Relaxed structures: F-43m ZnS(110) on F-43m CdSe(110)

4 cells of ZnS(110) on 3 of CdSe(110), with [1-10] along [1-1-2]; the film is strained by −1.5% and −1.5% in the plane and +1.3% along its normal. The learned potential PET-MAD placed the film on the substrate, for up to three pairs of terminations. DFT then relaxed up to 6 Å on each side of the interface, with the rest of the substrate held and the rest of the film rigid, and the same atoms of each slab alone.

The strained slab of F-43m ZnS(110) alone (40 S and 40 Zn atoms), relaxed in r2SCAN+rVV10:
80
Lattice="4.3211 6.1109 0 -8.6421 6.1109 0 0 0 30.72" pbc="T T F"
S 0.689 1.383 6.57
S -3.631 4.439 6.573
S 2.849 4.439 6.573
S -1.471 7.494 6.572
Zn -1.678 5.348 7.153
Zn -6 8.406 7.153
Zn 0.482 8.404 7.153
Zn -3.84 11.46 7.152
Zn -0.277 2.062 8.55
Zn -2.437 8.174 8.55
Zn -4.599 5.118 8.55
Zn 1.884 5.118 8.551
S -0.305 4.374 8.666
S -4.627 7.431 8.667
S 1.853 7.43 8.667
S -2.467 10.486 8.666
S 0.754 1.33 10.537
S -3.567 4.386 10.537
S 2.916 4.385 10.538
S -1.407 7.441 10.537
Zn -1.379 5.13 10.584
Zn -5.7 8.185 10.585
Zn 0.781 8.186 10.585
Zn -3.539 11.241 10.585
Zn -0.287 2.065 12.479
S -0.309 4.372 12.478
Zn -4.608 5.121 12.479
Zn 1.873 5.121 12.479
S -4.63 7.427 12.478
S 1.852 7.427 12.478
Zn -2.448 8.176 12.479
S -2.469 10.483 12.478
S 0.771 1.317 14.401
S -3.55 4.372 14.401
S 2.932 4.372 14.401
Zn -1.368 5.121 14.402
S -1.389 7.427 14.401
Zn -5.689 8.176 14.402
Zn 0.793 8.176 14.402
Zn -3.528 11.232 14.402
Zn -0.287 2.065 16.325
S -0.309 4.372 16.324
Zn -4.608 5.121 16.325
Zn 1.873 5.121 16.325
S -4.63 7.427 16.324
S 1.852 7.427 16.324
Zn -2.448 8.176 16.325
S -2.469 10.483 16.324
S 0.771 1.317 18.246
S -3.55 4.372 18.246
S 2.932 4.372 18.246
Zn -1.368 5.121 18.247
S -1.389 7.427 18.246
Zn -5.689 8.176 18.247
Zn 0.793 8.176 18.247
Zn -3.528 11.232 18.247
Zn -0.296 2.075 20.137
Zn -4.617 5.13 20.137
Zn 1.864 5.13 20.137
Zn -2.457 8.186 20.137
S -0.324 4.386 20.19
S -4.645 7.441 20.19
S 1.837 7.441 20.19
S -2.484 10.497 20.19
S 0.775 1.318 22.058
S -3.546 4.374 22.058
S 2.935 4.374 22.058
S -1.386 7.429 22.058
Zn -1.358 5.118 22.174
Zn -5.679 8.174 22.174
Zn 0.803 8.174 22.174
Zn -3.518 11.229 22.174
Zn -0.6 2.286 23.57
Zn -4.921 5.342 23.57
Zn 1.561 5.342 23.57
Zn -2.76 8.397 23.57
S -0.394 4.433 24.15
S -4.715 7.489 24.15
S 1.766 7.489 24.15
S -2.555 10.544 24.15
